Relaxed structures from a DFT study of HI adsorbed on Mo(110) precovered with 10.7 O per nm²

They can include metastable forms and reference structures, such as a clean host or a free molecule. Learned potentials proposed many of the starting structures, and made any amorphous part.

A slab (HIMo64O12), relaxed in rev-vdW-DF2 with the first 32 atoms held:
78
Lattice="10.9074 0 0 -3.6358 10.2836 0 0 0 22.5" pbc="T T F"
Mo 0 0 6
Mo 2.727 0 6
Mo 5.454 0 6
Mo 8.181 0 6
Mo -0.909 2.571 6
Mo 1.818 2.571 6
Mo 4.545 2.571 6
Mo 7.272 2.571 6
Mo -1.818 5.142 6
Mo 0.909 5.142 6
Mo 3.636 5.142 6
Mo 6.363 5.142 6
Mo -2.727 7.713 6
Mo 0 7.713 6
Mo 2.727 7.713 6
Mo 5.454 7.713 6
Mo 0.909 1.285 8.226
Mo 3.636 1.285 8.226
Mo 6.363 1.285 8.226
Mo 9.089 1.285 8.226
Mo 0 3.856 8.226
Mo 2.727 3.856 8.226
Mo 5.454 3.856 8.226
Mo 8.181 3.856 8.226
Mo -0.909 6.427 8.226
Mo 1.818 6.427 8.226
Mo 4.545 6.427 8.226
Mo 7.272 6.427 8.226
Mo -1.818 8.998 8.226
Mo 0.909 8.998 8.226
Mo 3.636 8.998 8.226
Mo 6.363 8.998 8.226
Mo 0 7.7 10.43
Mo 5.455 7.702 10.437
Mo 8.165 7.689 10.442
Mo -0.854 2.549 10.488
Mo 1.876 2.536 10.502
Mo 4.592 2.558 10.476
Mo 7.304 2.578 10.46
Mo -1.806 5.134 10.472
Mo 0.935 5.136 10.497
Mo 3.652 5.147 10.485
Mo 6.37 5.141 10.462
Mo 2.719 7.725 10.455
Mo -3.606 10.245 10.495
Mo -0.873 10.233 10.455
Mo 1.838 10.258 10.47
Mo 4.545 10.271 10.469
Mo 9.262 1.304 12.635
Mo -0.945 6.317 12.649
Mo 1.216 1.197 12.743
Mo 3.921 1.325 12.692
Mo 0.109 3.747 12.747
Mo 2.83 3.766 12.747
Mo 5.564 3.839 12.719
Mo 8.296 3.847 12.722
Mo 1.738 6.385 12.669
Mo 4.465 6.393 12.654
Mo 7.202 6.393 12.728
Mo -1.822 8.752 12.678
Mo 0.796 8.925 12.675
Mo 3.651 9.002 12.66
Mo 6.335 8.997 12.675
Mo 6.659 1.368 12.756
O 2.11 10.113 13.705
O -0.814 10.207 13.723
O 10.549 0.337 13.819
O 1.437 2.821 13.945
O 4.18 2.869 13.943
O 6.892 2.913 13.946
O 9.582 2.863 13.911
O 0.383 5.455 13.877
O 3.073 5.486 13.865
O 5.769 5.516 13.909
O 8.584 5.496 13.903
O 7.651 8.047 13.896
I 4.444 8.448 15.453
H 5.254 9.839 15.821

A slab (HIMo64O12), relaxed in rev-vdW-DF2 with the first 32 atoms held:
78
Lattice="10.9074 0 0 -3.6358 10.2836 0 0 0 22.5" pbc="T T F"
Mo 0 0 6
Mo 2.727 0 6
Mo 5.454 0 6
Mo 8.181 0 6
Mo -0.909 2.571 6
Mo 1.818 2.571 6
Mo 4.545 2.571 6
Mo 7.272 2.571 6
Mo -1.818 5.142 6
Mo 0.909 5.142 6
Mo 3.636 5.142 6
Mo 6.363 5.142 6
Mo -2.727 7.713 6
Mo 0 7.713 6
Mo 2.727 7.713 6
Mo 5.454 7.713 6
Mo 0.909 1.285 8.226
Mo 3.636 1.285 8.226
Mo 6.363 1.285 8.226
Mo 9.089 1.285 8.226
Mo 0 3.856 8.226
Mo 2.727 3.856 8.226
Mo 5.454 3.856 8.226
Mo 8.181 3.856 8.226
Mo -0.909 6.427 8.226
Mo 1.818 6.427 8.226
Mo 4.545 6.427 8.226
Mo 7.272 6.427 8.226
Mo -1.818 8.998 8.226
Mo 0.909 8.998 8.226
Mo 3.636 8.998 8.226
Mo 6.363 8.998 8.226
Mo 0.001 7.704 10.429
Mo 5.46 7.7 10.433
Mo 8.166 7.691 10.443
Mo -0.857 2.547 10.491
Mo 1.871 2.539 10.497
Mo 4.589 2.559 10.474
Mo 7.299 2.575 10.466
Mo -1.806 5.134 10.473
Mo 0.933 5.137 10.496
Mo 3.652 5.147 10.481
Mo 6.371 5.14 10.459
Mo 2.721 7.723 10.45
Mo -3.608 10.246 10.492
Mo -0.878 10.235 10.451
Mo 1.835 10.26 10.48
Mo 4.541 10.269 10.474
Mo 9.245 1.303 12.636
Mo -0.941 6.327 12.644
Mo 4.466 6.387 12.644
Mo 1.202 1.213 12.744
Mo 3.888 1.347 12.687
Mo 0.103 3.748 12.745
Mo 2.824 3.776 12.744
Mo 5.566 3.838 12.715
Mo 8.289 3.85 12.725
Mo 1.739 6.391 12.667
Mo 7.205 6.396 12.724
Mo -1.807 8.765 12.682
Mo 0.832 8.94 12.675
Mo 3.672 8.979 12.659
Mo 6.346 9.001 12.678
Mo 6.644 1.349 12.788
O 2.192 10.051 13.739
O -0.76 10.182 13.726
O 10.554 0.347 13.817
O 1.431 2.835 13.947
O 4.175 2.873 13.94
O 6.888 2.91 13.95
O 9.573 2.864 13.912
O 0.379 5.46 13.873
O 3.072 5.492 13.863
O 5.77 5.522 13.908
O 8.586 5.499 13.898
O 7.67 8.05 13.89
I 4.541 8.427 15.438
H 5.076 9.932 15.857

A slab (HIMo64O12), relaxed in rev-vdW-DF2 with the first 32 atoms held:
78
Lattice="10.9074 0 0 -3.6358 10.2836 0 0 0 22.5" pbc="T T F"
Mo 0 0 6
Mo 2.727 0 6
Mo 5.454 0 6
Mo 8.181 0 6
Mo -0.909 2.571 6
Mo 1.818 2.571 6
Mo 4.545 2.571 6
Mo 7.272 2.571 6
Mo -1.818 5.142 6
Mo 0.909 5.142 6
Mo 3.636 5.142 6
Mo 6.363 5.142 6
Mo -2.727 7.713 6
Mo 0 7.713 6
Mo 2.727 7.713 6
Mo 5.454 7.713 6
Mo 0.909 1.285 8.226
Mo 3.636 1.285 8.226
Mo 6.363 1.285 8.226
Mo 9.089 1.285 8.226
Mo 0 3.856 8.226
Mo 2.727 3.856 8.226
Mo 5.454 3.856 8.226
Mo 8.181 3.856 8.226
Mo -0.909 6.427 8.226
Mo 1.818 6.427 8.226
Mo 4.545 6.427 8.226
Mo 7.272 6.427 8.226
Mo -1.818 8.998 8.226
Mo 0.909 8.998 8.226
Mo 3.636 8.998 8.226
Mo 6.363 8.998 8.226
Mo -0.022 7.705 10.442
Mo 2.711 7.709 10.435
Mo 5.442 7.703 10.421
Mo 1.848 10.256 10.444
Mo -0.861 2.546 10.482
Mo 1.879 2.58 10.459
Mo 4.616 2.553 10.483
Mo 7.329 2.567 10.47
Mo -1.818 5.139 10.46
Mo 0.916 5.13 10.477
Mo 3.651 5.143 10.469
Mo 6.383 5.144 10.473
Mo 8.174 7.723 10.491
Mo 4.568 10.245 10.478
Mo -3.589 10.253 10.466
Mo -0.871 10.253 10.52
Mo 9.369 1.222 12.633
Mo 1.753 6.343 12.647
Mo 4.445 6.338 12.621
Mo 3.516 8.985 12.649
Mo 3.983 1.225 12.739
Mo 6.682 1.349 12.702
Mo 1.263 1.389 12.665
Mo 2.863 3.773 12.729
Mo 5.554 3.79 12.732
Mo 8.32 3.815 12.732
Mo -0.997 6.364 12.677
Mo 7.178 6.363 12.679
Mo 0.838 8.766 12.681
Mo 6.191 8.824 12.678
Mo 0.085 3.826 12.754
Mo -2.107 9.081 12.914
O 10.88 0.001 13.675
O 1.923 10.223 13.698
O -0.663 8.072 13.815
O 2.518 0.376 13.862
O 9.616 2.795 13.893
O 4.183 2.855 13.939
O 6.918 2.86 13.942
O 0.381 5.504 13.884
O 3.078 5.488 13.879
O 5.782 5.479 13.879
O 8.492 5.508 13.916
O 1.439 2.948 13.952
I 4.739 8.456 15.251
H 4.897 9.982 15.918

A slab (HIMo64O12), relaxed in rev-vdW-DF2 with the first 32 atoms held:
78
Lattice="10.9074 0 0 -3.6358 10.2836 0 0 0 22.5" pbc="T T F"
Mo 0 0 6
Mo 2.727 0 6
Mo 5.454 0 6
Mo 8.181 0 6
Mo -0.909 2.571 6
Mo 1.818 2.571 6
Mo 4.545 2.571 6
Mo 7.272 2.571 6
Mo -1.818 5.142 6
Mo 0.909 5.142 6
Mo 3.636 5.142 6
Mo 6.363 5.142 6
Mo -2.727 7.713 6
Mo 0 7.713 6
Mo 2.727 7.713 6
Mo 5.454 7.713 6
Mo 0.909 1.285 8.226
Mo 3.636 1.285 8.226
Mo 6.363 1.285 8.226
Mo 9.089 1.285 8.226
Mo 0 3.856 8.226
Mo 2.727 3.856 8.226
Mo 5.454 3.856 8.226
Mo 8.181 3.856 8.226
Mo -0.909 6.427 8.226
Mo 1.818 6.427 8.226
Mo 4.545 6.427 8.226
Mo 7.272 6.427 8.226
Mo -1.818 8.998 8.226
Mo 0.909 8.998 8.226
Mo 3.636 8.998 8.226
Mo 6.363 8.998 8.226
Mo 0.007 7.699 10.442
Mo 5.481 7.692 10.432
Mo 4.564 10.271 10.438
Mo 1.855 2.545 10.488
Mo -0.891 2.56 10.489
Mo 4.575 2.553 10.5
Mo 7.283 2.569 10.458
Mo -1.813 5.137 10.462
Mo 0.928 5.12 10.459
Mo 3.668 5.131 10.474
Mo 6.378 5.132 10.477
Mo -2.695 7.688 10.482
Mo 2.735 7.704 10.457
Mo -3.602 10.255 10.489
Mo -0.864 10.253 10.503
Mo 1.858 10.262 10.464
Mo 1.847 6.358 12.567
Mo 6.439 9.023 12.644
Mo 1.053 1.211 12.738
Mo 6.534 1.221 12.7
Mo 9.188 1.28 12.653
Mo 0.048 3.771 12.677
Mo 2.735 3.78 12.749
Mo 5.518 3.781 12.731
Mo 8.232 3.825 12.716
Mo -0.825 6.306 12.701
Mo 4.547 6.391 12.657
Mo 7.27 6.425 12.744
Mo -1.674 8.919 12.739
Mo 1.042 8.895 12.713
Mo 3.782 8.939 12.651
Mo 3.78 1.206 12.751
O 3.079 5.508 13.848
O 5.2 0.197 13.878
O 2.356 0.277 13.915
O 10.43 0.334 13.889
O 6.851 2.829 13.905
O 1.329 2.893 13.928
O 4.093 2.853 13.912
O 9.567 2.88 13.876
O 5.829 5.502 13.882
O 8.661 5.466 13.889
O -0.285 7.902 13.888
O 7.712 8.081 13.872
I 4.148 8.72 15.477
H 5.443 9.734 15.675

A slab (Mo64O12), relaxed in rev-vdW-DF2 with the first 32 atoms held:
76
Lattice="10.9074 0 0 -3.6358 10.2836 0 0 0 22.5" pbc="T T F"
Mo 0 0 6
Mo 2.727 0 6
Mo 5.454 0 6
Mo 8.181 0 6
Mo -0.909 2.571 6
Mo 1.818 2.571 6
Mo 4.545 2.571 6
Mo 7.272 2.571 6
Mo -1.818 5.142 6
Mo 0.909 5.142 6
Mo 3.636 5.142 6
Mo 6.363 5.142 6
Mo -2.727 7.713 6
Mo 0 7.713 6
Mo 2.727 7.713 6
Mo 5.454 7.713 6
Mo 0.909 1.285 8.226
Mo 3.636 1.285 8.226
Mo 6.363 1.285 8.226
Mo 9.089 1.285 8.226
Mo 0 3.856 8.226
Mo 2.727 3.856 8.226
Mo 5.454 3.856 8.226
Mo 8.181 3.856 8.226
Mo -0.909 6.427 8.226
Mo 1.818 6.427 8.226
Mo 4.545 6.427 8.226
Mo 7.272 6.427 8.226
Mo -1.818 8.998 8.226
Mo 0.909 8.998 8.226
Mo 3.636 8.998 8.226
Mo 6.363 8.998 8.226
Mo -0.004 7.709 10.441
Mo 5.489 7.687 10.426
Mo 1.867 2.537 10.496
Mo -0.888 2.556 10.487
Mo 4.579 2.558 10.488
Mo 7.274 2.576 10.46
Mo -1.816 5.138 10.458
Mo 0.929 5.119 10.455
Mo 3.667 5.135 10.476
Mo 6.375 5.137 10.479
Mo -2.701 7.689 10.485
Mo 2.73 7.717 10.467
Mo -0.867 10.249 10.493
Mo -3.607 10.252 10.496
Mo 1.842 10.277 10.453
Mo 4.551 10.266 10.453
Mo 1.827 6.367 12.555
Mo 3.743 8.966 12.573
Mo 1.059 1.196 12.739
Mo 3.77 1.224 12.732
Mo 6.555 1.279 12.735
Mo 9.181 1.292 12.652
Mo 0.053 3.771 12.671
Mo 2.748 3.791 12.748
Mo 5.517 3.795 12.721
Mo 8.243 3.841 12.71
Mo -0.854 6.278 12.693
Mo 4.536 6.417 12.672
Mo -1.701 8.914 12.728
Mo 6.406 9.021 12.673
Mo 7.25 6.432 12.756
Mo 0.999 8.851 12.763
O 3.064 5.514 13.832
O 2.331 9.932 13.808
O 2.397 0.269 13.901
O 10.453 0.356 13.863
O 4.102 2.829 13.902
O 1.338 2.891 13.913
O 6.854 2.854 13.917
O 9.572 2.891 13.87
O 5.816 5.503 13.884
O 8.646 5.472 13.901
O -0.312 7.877 13.888
O 7.707 8.081 13.874
